Relaxed surfaces of Li12Al13O26 (P-1)

Miller indices refer to the conventional cell with roughly a = 10.1 Å, b = 10.1 Å, c = 5.0 Å, alpha = 108.2°, beta = 76.5°, gamma = 120.0°. A slab's termination, or an adsorbate's site, needn't be the most stable one. Unless it was free, the lattice is the bulk crystal's, which may come from another functional.

A (1-11) slab (39 Al, 36 Li and 78 O atoms), relaxed in r2SCAN with the first 64 atoms held:
153
Lattice="9.7748 0 0 4.8237 8.8832 0 0 0 28.5584" pbc="T T F"
Li 8.09 8.814 11.358
Al 13.083 8.825 11.368
O 8.278 4.347 11.465
O 3.991 7.071 11.548
Li 4.152 2.621 11.719
Al 9.032 2.619 11.696
O 9.072 7.017 11.83
O 9.776 0.925 11.928
Al 9.831 5.275 12.064
Li 4.977 5.371 12.09
O 5.079 0.792 12.219
O 10.593 3.544 12.294
Al 10.644 7.935 12.443
O 5.871 3.442 12.592
O 11.386 6.194 12.666
Li 1.712 1.615 12.796
Al 6.633 1.711 12.822
O 6.688 6.061 12.958
O 12.216 8.853 13.055
Li 2.537 4.365 13.167
Al 7.432 4.367 13.189
O 7.522 8.798 13.337
O 8.186 2.639 13.42
Al 8.205 7.045 13.518
Li 13.198 7.056 13.527
O 3.467 2.55 13.692
O 8.996 5.293 13.771
Al 4.227 0.81 13.931
Li 9.161 0.752 13.886
O 4.259 5.209 14.046
O 9.805 7.95 14.145
Al 5.019 3.475 14.295
Li 9.901 3.471 14.279
O 5.781 1.731 14.534
O 5.053 7.864 14.483
Li 10.692 6.141 14.646
Al 5.825 6.152 14.662
O 1.048 1.646 14.781
O 6.574 4.392 14.905
Al 6.621 8.769 15.024
Li 11.528 8.78 15.04
O 11.615 4.306 15.152
O 7.393 7.056 15.203
Al 2.603 2.562 15.391
Li 7.496 2.566 15.407
O 12.415 6.971 15.541
O 3.363 0.828 15.64
Al 3.395 5.228 15.755
Li 8.236 5.285 15.8
O 8.401 0.744 15.915
O 4.155 3.488 15.994
Li 9.023 7.865 16.159
Al 14.016 7.876 16.168
O 9.211 3.398 16.266
O 4.924 6.123 16.349
Li 5.085 1.672 16.519
Al 9.964 1.671 16.497
O 10.005 6.068 16.631
O 5.758 8.859 16.728
Al 10.764 4.327 16.864
Li 5.91 4.423 16.89
O 10.835 8.727 17.02
O 1.751 2.595 17.094
Al 11.577 6.986 17.243
O 8.412 7.816 7.047
O 9.865 4.68 7.425
Li 4.333 6.053 7.381
O 4.305 1.683 7.468
Al 9.242 6.293 7.549
O 5.033 4.371 7.84
Al 9.787 8.869 7.802
Li 10.709 2.961 7.893
O 10.658 7.247 8.001
O 5.799 6.907 8.128
Al 5.713 2.657 8.173
O 6.458 0.967 8.264
O 1.751 0.856 8.478
Li 11.43 5.388 8.469
Al 7.243 7.994 8.546
Al 6.507 5.229 8.594
O 7.229 3.554 8.659
Li 12.174 8.086 8.818
O 2.52 3.506 8.897
O 8.073 6.134 8.923
Al 3.257 1.755 9.067
Li 8.088 1.776 9.145
O 3.359 6.143 9.201
Li 8.941 4.303 9.361
O 8.839 8.877 9.383
Al 4.064 4.396 9.504
O 13.875 8.811 9.648
O 4.808 2.674 9.798
O 9.871 2.602 9.945
Al 4.896 7.098 9.864
Li 9.785 7.134 9.977
Al 0.855 0.841 10.181
O 5.631 5.331 10.193
Li 5.729 0.877 10.305
O 6.456 7.999 10.326
O 10.694 5.268 10.356
Al 11.435 3.504 10.596
Li 6.558 3.519 10.694
O 11.484 7.924 10.747
O 2.403 1.772 10.812
Al 12.247 6.173 10.97
O 7.46 1.694 11.112
Li 7.292 6.268 11.053
O 3.212 4.441 11.195
O 6.815 2.488 17.391
Li 2.639 0.621 17.534
O 12.323 5.248 17.472
Al 7.567 0.768 17.602
O 7.645 5.119 17.804
Li 3.474 3.422 17.887
O 13.143 7.898 17.853
Al 8.38 3.422 17.99
O 9.116 1.676 18.223
Li 4.442 6.077 18.245
O 8.457 7.856 18.199
O 4.42 1.607 18.415
Al 9.128 6.09 18.351
O 9.951 4.345 18.614
Li 5.126 8.617 18.555
Al 9.979 8.756 18.707
O 5.233 4.27 18.8
O 10.747 7.007 19.013
Al 5.984 2.56 19.081
Li 10.874 2.623 19.205
O 6.023 6.934 19.25
O 6.685 0.793 19.376
Li 11.784 5.109 19.384
Al 6.799 5.194 19.525
O 2.005 0.772 19.653
O 7.524 3.421 19.704
Li 12.557 7.701 19.729
O 2.819 3.376 19.923
Al 7.536 7.856 19.92
Al 3.545 1.715 19.999
Li 8.412 1.5 20.094
O 8.34 6.127 20.116
Al 4.334 4.295 20.428
O 3.558 5.965 20.38
O 9.118 8.833 20.482
O 13.98 8.555 20.614
Li 9.108 3.847 20.671
O 5.003 2.559 20.761
Al 5.083 6.928 20.83
Li 9.813 7.035 20.753
Al 0.803 0.627 21.042
O 9.97 2.236 21.142
O 5.764 5.234 21.133
Li 5.772 0.958 21.169
O 6.473 8.008 21.544

A (1-11) slab (39 Al, 36 Li and 78 O atoms), relaxed in r2SCAN with the first 64 atoms held:
153
Lattice="9.7748 0 0 4.8237 8.8832 0 0 0 28.5356" pbc="T T F"
Li 3.219 3.569 11.33
Al 8.099 3.568 11.307
O 8.139 7.965 11.441
O 8.843 1.873 11.539
Al 8.898 6.224 11.675
Li 4.045 6.32 11.701
O 4.146 1.741 11.83
O 9.66 4.492 11.905
Al 4.887 0 12.054
O 4.938 4.391 12.203
O 10.453 7.142 12.277
Li 10.554 2.563 12.407
Al 5.7 2.659 12.433
O 5.755 7.01 12.569
O 6.459 0.918 12.666
Al 6.5 5.315 12.8
Li 11.379 5.314 12.778
O 1.765 0.863 12.948
O 7.254 3.588 13.031
Al 7.272 7.993 13.129
Li 12.265 8.004 13.138
O 2.534 3.498 13.303
O 8.063 6.242 13.382
Li 8.228 1.701 13.497
Al 3.294 1.758 13.542
O 13.101 6.158 13.657
O 4.049 0.015 13.756
Al 4.086 4.424 13.906
Li 8.969 4.42 13.89
O 4.849 2.68 14.145
O 13.895 8.813 14.094
Al 4.892 7.1 14.273
Li 9.76 7.09 14.257
O 9.89 2.594 14.392
O 5.641 5.34 14.516
Al 0.864 0.834 14.635
Li 5.772 0.845 14.651
O 10.683 5.255 14.763
O 6.46 8.005 14.814
Li 6.563 3.515 15.018
Al 11.445 3.511 15.002
O 11.483 7.919 15.152
O 2.431 1.777 15.251
Li 7.303 6.234 15.411
Al 12.237 6.176 15.366
O 7.468 1.693 15.526
O 3.223 4.436 15.605
Li 8.09 8.814 15.77
Al 13.083 8.825 15.779
O 8.278 4.347 15.877
O 3.991 7.071 15.96
Li 4.152 2.621 16.13
Al 9.032 2.619 16.108
O 9.072 7.017 16.242
O 9.776 0.925 16.339
Al 9.831 5.275 16.475
Li 4.977 5.371 16.501
O 5.079 0.792 16.631
O 10.593 3.544 16.705
Al 10.644 7.935 16.854
O 5.871 3.442 17.003
O 11.386 6.194 17.078
Li 1.712 1.615 17.207
Al 6.633 1.711 17.233
O 3.475 2.541 7.05
O 9.724 8.289 7.416
Al 4.299 1.018 7.538
O 4.147 5.269 7.452
Li 9.888 3.394 7.722
Al 4.844 3.595 7.788
O 4.904 7.933 7.819
Li 10.571 6.678 7.883
O 5.707 1.969 8.005
O 10.64 1.74 8.133
Al 5.563 6.232 8.125
O 6.348 4.568 8.234
Li 6.601 0.17 8.336
O 11.353 4.406 8.447
Al 1.497 0.015 8.468
O 7.077 7.204 8.53
Al 2.386 2.676 8.646
Li 7.207 2.75 8.822
O 3.105 0.868 8.906
O 12.159 7.111 8.855
Al 3.107 5.366 9.026
Li 7.903 5.42 9.15
O 8.162 0.875 9.28
O 3.885 3.599 9.387
Li 8.801 7.954 9.356
O 8.954 3.54 9.532
Al 13.709 8.025 9.471
O 4.677 6.276 9.767
Al 9.719 1.765 9.862
O 9.726 6.207 9.925
Li 4.898 1.833 9.975
O 0.692 0.054 10.091
Al 10.514 4.455 10.175
Li 5.583 4.501 10.292
O 1.494 2.709 10.421
O 10.558 8.878 10.356
Al 11.297 7.122 10.564
O 6.54 2.65 10.732
Li 6.335 7.215 10.694
O 12.036 5.378 10.765
Li 2.332 0.895 11.023
Al 7.342 0.879 10.986
O 7.34 5.294 11.07
O 12.825 8.014 11.161
O 6.703 6.062 17.372
Li 2.535 4.35 17.523
O 12.222 8.856 17.474
Al 7.431 4.373 17.581
O 8.178 2.637 17.825
O 7.542 8.798 17.792
Al 8.216 7.05 17.937
Li 13.215 7.061 17.853
Li 9.249 0.686 18.2
O 3.475 2.573 18.158
O 8.994 5.278 18.189
Al 4.222 0.805 18.364
O 4.279 5.223 18.394
Li 9.859 3.394 18.56
O 9.827 7.948 18.6
Al 5.017 3.489 18.682
O 5.096 7.877 18.834
O 5.789 1.738 19.005
Al 5.85 6.188 19.031
O 1.081 1.666 19.167
Li 10.749 6.239 19.176
O 6.545 4.403 19.358
Li 11.678 8.703 19.387
Al 6.671 8.785 19.501
O 11.659 4.391 19.631
Li 7.599 2.423 19.705
O 7.402 7.037 19.661
Al 2.591 2.59 19.917
O 12.462 6.99 19.939
Al 3.42 5.336 19.993
O 3.391 0.864 20.11
Li 8.275 5.13 20.059
O 8.382 0.694 20.373
Al 13.988 7.902 20.443
O 9.038 3.287 20.545
O 4.165 3.556 20.45
Li 8.994 7.46 20.624
Al 9.909 1.658 20.774
Li 4.862 1.769 20.755
O 4.876 6.162 20.76
Al 10.448 4.242 21.005
Li 5.657 4.568 21.13
O 9.833 5.846 21.116
O 5.653 8.869 21.112
O 1.514 2.732 21.5

A (010) slab (26 Al, 24 Li and 52 O atoms), relaxed in r2SCAN:
102
Lattice="4.9814 0 0 -2.3626 9.8269 0 0 0 30.8187" pbc="T T F"
O -0.684 3.388 6.86
O 3.22 0.139 7.383
Al 3.737 1.823 7.396
Li -0.218 8.094 7.494
O -1.095 6.204 7.664
Al 3.345 4.503 7.903
O 2.385 2.627 8.213
Li 1.496 0.676 8.348
O -1.789 8.744 8.38
Al 2.62 7.018 8.629
Li 0.748 3.424 8.696
O 1.828 5.252 8.722
O -0.275 1.545 8.935
Al 1.683 9.569 9.061
O 1.021 7.808 9.282
Li 0.09 6.021 9.361
O 3.983 4.145 9.629
Al 3.222 2.395 9.893
O 2.549 0.607 10.046
Li -0.825 8.633 10.231
O 3.204 6.768 10.354
Al 2.493 4.995 10.512
O 1.784 3.249 10.743
Li 0.741 1.39 10.866
O 2.366 9.367 10.908
Al 1.697 7.616 11.154
O 1.021 5.85 11.346
Li 0.015 4 11.48
O 3.962 2.151 11.593
Al 3.261 0.374 11.788
O 0.214 8.43 11.984
Li -0.771 6.616 12.143
O 3.201 4.766 12.267
Al 2.49 2.995 12.487
O 1.777 1.231 12.665
O 2.406 7.385 12.921
Li -1.598 9.239 12.906
Al 1.715 5.613 13.122
O 1.018 3.852 13.324
O 3.95 0.16 13.509
Li -0.002 1.913 13.531
Al 0.951 8.232 13.789
O 0.228 6.443 13.962
Li -0.775 4.609 14.102
O 3.202 2.76 14.224
Al 2.49 0.98 14.441
O -0.518 9.042 14.612
Li -1.588 7.304 14.784
O 2.406 5.371 14.882
Al 1.711 3.614 15.087
O 1.027 1.889 15.275
O 1.591 7.938 15.544
Al 0.907 6.213 15.731
O 0.212 4.456 15.937
Li 4.207 2.523 16.035
O 3.137 0.785 16.207
Al 0.129 8.847 16.377
O -0.583 7.067 16.594
Li 3.393 5.218 16.716
O 2.391 3.384 16.857
Al 1.668 1.595 17.029
Li 2.621 7.914 17.287
O -1.331 9.666 17.309
O 1.601 5.974 17.495
Al 0.903 4.213 17.697
Li 4.217 0.588 17.913
O 0.213 2.442 17.898
O 0.842 8.595 18.154
Al 0.129 6.831 18.332
O -0.582 5.061 18.552
Li 3.39 3.211 18.676
O 2.405 1.397 18.835
Al -0.642 9.453 19.031
O -1.343 7.676 19.226
Li 2.604 5.827 19.338
O 1.598 3.977 19.473
Al 0.921 2.21 19.664
O 0.253 0.46 19.911
Li 1.877 8.437 19.953
O 0.835 6.578 20.076
Al 0.126 4.832 20.307
O -0.585 3.059 20.465
Li 3.444 1.194 20.588
O 0.069 9.22 20.773
Al -0.604 7.432 20.925
O -1.365 5.682 21.19
O 1.597 2.019 21.537
Li 2.529 3.806 21.457
Al 0.936 0.258 21.757
O 2.894 8.282 21.883
O 0.791 4.574 22.097
Li 1.871 6.403 22.123
Al -0.001 2.809 22.189
O 4.408 1.082 22.439
Li 1.123 9.151 22.471
O 0.234 7.2 22.606
Al -0.726 5.324 22.915
O 3.714 3.623 23.155
Li 2.836 1.732 23.325
Al -1.119 8.004 23.423
O -0.601 9.688 23.436
O 3.303 6.439 23.959

A (001) slab (39 Al, 36 Li and 78 O atoms), relaxed in r2SCAN:
153
Lattice="10.1057 0 0 -5.0514 8.754 0 0 0 28.195" pbc="T T F"
Li 5.358 1.262 7.387
Li 8.338 2.028 7.375
Li 3.305 3.296 7.354
Li 6.305 4.134 7.374
Li 4.305 6.136 7.401
Li 2.301 8.025 7.414
O 6.595 2.475 8.217
O 4.644 4.477 8.242
O 3.919 1.832 8.347
O 2.758 6.525 8.346
O 0.808 8.561 8.347
O 8.495 0.453 8.361
O -0.799 3.111 8.402
O 1.977 3.798 8.418
O -2.76 5.138 8.398
O 0.014 5.835 8.43
O 5.398 7.143 8.402
O -1.93 7.87 8.425
O 1.157 1.138 8.462
Al 0.386 4.244 9.271
Al -1.562 6.278 9.259
Al -3.505 8.286 9.251
Al 4.255 0.201 9.374
Al -0.382 1.567 9.417
Al 2.306 2.228 9.405
Al 5.044 2.918 9.417
Al 7.808 3.624 9.404
Al 3.068 4.943 9.411
Al 5.858 5.647 9.43
Al 1.141 6.931 9.372
Al 3.899 7.653 9.45
Al 7.018 0.872 9.481
O 2.75 0.695 10.4
O 5.456 1.357 10.37
O 8.119 2.057 10.362
O 0.766 2.701 10.429
O 3.521 3.374 10.394
O 6.194 4.026 10.357
O -1.166 4.726 10.388
O 1.558 5.386 10.397
O 4.27 6.026 10.397
O -3.104 6.74 10.394
O -0.376 7.424 10.39
O 2.305 8.033 10.371
O -5.029 8.746 10.366
Li 1.086 1.095 11.735
Li -0.791 3.052 11.75
Li -2.686 5.192 11.737
Li -0.007 5.808 11.694
Li -1.956 7.852 11.692
Li 3.896 1.794 11.773
Li 6.681 2.403 11.778
Li 1.909 3.826 11.75
Li 4.651 4.49 11.764
Li 2.737 6.605 11.767
Li 5.406 7.246 11.75
Li 0.867 8.53 11.771
O 4.264 0.23 13.078
O 6.96 0.908 13.122
O -0.351 1.603 13.114
O 2.343 2.249 13.099
O 5.043 2.922 13.082
O 7.787 3.588 13.067
O 0.398 4.267 13.094
O 3.107 4.933 13.097
O 5.836 5.604 13.076
O -1.553 6.281 13.068
O 1.174 6.955 13.074
O 3.897 7.583 13.11
O -3.5 8.305 13.069
Al 2.723 0.672 14.098
Al 5.457 1.346 14.14
Al 8.159 1.993 14.096
Al 0.786 2.695 14.119
Al 3.505 3.368 14.106
Al 6.222 4.041 14.084
Al -1.163 4.704 14.094
Al 1.557 5.394 14.101
Al 4.278 6.058 14.111
Al -3.11 6.73 14.089
Al -0.391 7.404 14.076
Al 2.342 8.105 14.099
Al 5.043 8.753 14.055
O 8.592 0.437 15.073
O 1.182 1.114 15.117
O 3.895 1.794 15.126
O 6.603 2.516 15.085
O -0.779 3.143 15.121
O 1.948 3.817 15.127
O 4.664 4.495 15.119
O -2.713 5.166 15.098
O -0.003 5.832 15.101
O 2.713 6.51 15.128
O 5.457 7.177 15.113
O -1.948 7.85 15.096
O 0.746 8.495 15.081
Li -0.473 1.568 16.424
Li 5.095 2.852 16.445
Li 7.764 3.494 16.428
Li 5.85 5.608 16.431
Li -1.514 6.273 16.445
Li 1.185 7.046 16.445
Li 3.819 7.696 16.417
Li -3.501 8.305 16.422
Li 4.36 0.25 16.46
Li 2.351 2.246 16.503
Li 0.402 4.291 16.501
Li 3.081 4.907 16.458
O 2.696 0.65 17.795
O 5.424 1.353 17.829
O 8.196 2.065 17.824
O 0.77 2.674 17.805
O 3.498 3.358 17.801
O 6.231 4.072 17.798
O -1.163 4.713 17.798
O 1.561 5.372 17.807
O 4.307 6.072 17.838
O -3.127 6.724 17.801
O -0.372 7.397 17.766
O 2.381 8.041 17.833
O 5.044 8.742 17.825
Al 8.534 0.472 18.714
Al 6.602 2.446 18.745
Al 1.191 1.144 18.821
Al -0.746 3.168 18.823
Al 4.642 4.451 18.765
Al -2.673 5.156 18.784
Al 2.692 6.475 18.791
Al 5.456 7.181 18.778
Al -1.911 7.87 18.79
Al 0.776 8.532 18.778
Al 3.899 1.812 18.944
Al 1.957 3.821 18.936
Al 0.009 5.855 18.925
O 4.289 0.207 19.733
O 7.057 0.892 19.834
O -0.414 1.537 19.848
O 2.324 2.228 19.77
O 5.102 2.956 19.793
O 7.743 3.573 19.849
O 0.38 4.264 19.765
O 3.155 4.96 19.797
O -1.582 6.301 19.777
O 1.194 6.988 19.793
O -3.524 8.267 19.848
O 5.857 5.622 19.953
O 3.906 7.623 19.978
Li 0.089 0.083 20.808
Li 8.2 2.074 20.781
Li 6.195 3.963 20.794
Li 4.196 5.964 20.821
Li -2.91 6.803 20.841
Li 2.162 8.07 20.82

A (2-10) slab (39 Al, 36 Li and 78 O atoms), relaxed in r2SCAN:
153
Lattice="4.9814 0 0 -1.0421 17.057 0 0 0 28.6592" pbc="T T F"
O 3.482 2.001 6.839
O 0.218 9.168 7.235
Al 2.935 3.586 7.332
O 2.403 5.265 7.259
Li 1.347 7.036 7.304
O 4.104 12.452 7.632
Al -0.35 10.764 7.723
Li 2.973 14.376 7.7
O 2.077 16.261 7.77
Al 2.567 0.911 7.937
O 1.59 2.819 8.188
O -0.259 6.551 8.17
Li 0.691 4.756 8.27
Al 4.098 8.268 8.36
O 3.234 10.031 8.546
Li 2.356 11.942 8.628
O 1.405 13.743 8.596
Li -0.031 2.034 8.723
O 1.053 0.199 8.782
Al 0.815 15.481 8.766
O 3.918 3.929 8.851
Al 3.238 5.73 8.929
O 2.53 7.481 9.06
Li 1.582 9.318 9.314
O 0.574 11.125 9.277
Al -0.102 12.937 9.31
O -0.781 14.714 9.438
Li 3.26 16.513 9.456
O 3.206 1.352 9.644
Al 2.444 3.107 9.851
O 1.77 4.889 9.942
O -0.248 8.571 10.035
Li 0.752 6.814 10.091
Al 4.071 10.335 10.266
O 3.383 12.139 10.304
Li 2.346 13.91 10.424
O 1.385 15.812 10.477
Al 1.712 0.529 10.558
O 1.004 2.284 10.725
Li -0.02 4.165 10.786
O 3.947 6.009 10.757
Al 3.26 7.78 10.964
O 2.613 9.544 11.088
Li 1.539 11.285 11.197
O 0.557 13.243 11.155
Al -0.126 14.993 11.308
O -0.814 16.764 11.42
Li 4.211 1.553 11.496
O 3.192 3.414 11.547
Al 2.491 5.19 11.68
O 1.798 6.917 11.806
O -0.24 10.702 11.956
Al 4.064 12.437 12.055
O 3.363 14.202 12.18
Li 2.365 16.044 12.25
O 2.414 0.827 12.296
Al 1.709 2.593 12.462
O 1.009 4.363 12.58
Li 0.003 6.317 12.621
O 3.916 8.046 12.712
Al 3.27 9.822 12.829
O 2.57 11.617 12.958
Li 1.564 13.458 13.03
O 0.56 15.295 13.055
Al 0.916 0.016 13.183
O 0.229 1.793 13.322
Li 4.209 3.635 13.41
O 3.178 5.481 13.442
Al 2.446 7.278 13.559
Li 0.784 10.801 13.705
O 1.806 9.046 13.77
O -0.224 12.734 13.817
Al 4.066 14.498 13.957
O 3.363 16.262 14.076
Li 3.402 1.031 14.223
O 2.416 2.897 14.202
Al 1.704 4.676 14.33
Li 0.006 8.321 14.436
O 0.991 6.454 14.457
O 3.984 10.146 14.583
Al 3.281 11.911 14.702
O 2.589 13.675 14.842
O 1.602 0.306 14.889
Li 1.581 15.608 14.954
Al 0.961 2.074 15.1
O 0.229 3.87 15.217
Li 4.18 5.717 15.249
O 3.178 7.559 15.337
Al 2.491 9.336 15.476
O 1.805 11.114 15.604
Li 0.801 12.951 15.629
O -0.205 14.791 15.701
Al -0.905 16.587 15.831
O 4.472 1.305 15.947
Li 3.404 3.035 16.038
O 2.398 4.989 16.08
Al 1.698 6.758 16.197
O 0.993 8.525 16.363
Li 0 10.365 16.409
O 3.983 12.207 16.479
Al 3.283 13.972 16.604
O 2.605 15.706 16.703
O 1.609 2.435 16.853
Al 0.916 4.161 16.979
O 0.215 5.937 17.112
Li 4.177 7.798 17.164
O 3.179 9.645 17.239
Al 2.491 11.416 17.351
O 1.808 13.166 17.504
Li 0.826 15.124 17.462
O -0.248 16.865 17.571
Al 0.147 1.572 17.696
O 4.441 3.342 17.903
Li 3.427 5.187 17.873
O 2.403 7.067 17.934
Al 1.695 8.822 18.101
O 0.98 10.597 18.182
Li 0.019 12.498 18.235
O 3.963 14.269 18.355
Al 3.275 16.073 18.393
O 3.655 0.78 18.624
Li 2.656 2.537 18.568
O 1.637 4.463 18.717
Al 0.963 6.244 18.808
O 0.201 8 19.015
Li 4.086 9.895 19.203
O 3.146 11.694 19.221
Li 1.826 0.033 19.345
Al 2.467 13.472 19.349
O 1.791 15.284 19.382
O 0.877 1.87 19.599
Al 0.169 3.621 19.73
O 4.471 5.423 19.808
Li 3.438 7.318 19.936
O 2.354 9.152 19.877
Al 1.55 10.928 19.893
Li 0.009 14.466 20.032
O 0.96 12.666 20.063
O -0.869 16.377 20.113
Al 4.29 1.084 20.299
Li 2.716 4.595 20.389
O 3.666 2.801 20.489
O 1.817 6.533 20.471
Al 0.84 8.44 20.722
O 0.288 10.148 20.89
Al 2.715 15.645 20.936
Li -0.608 12.033 20.96
O 3.242 13.956 21.027
Al 0.472 5.766 21.327
O 3.189 0.183 21.424
Li 2.06 2.316 21.356
O 1.004 4.086 21.401
O -0.075 7.351 21.82
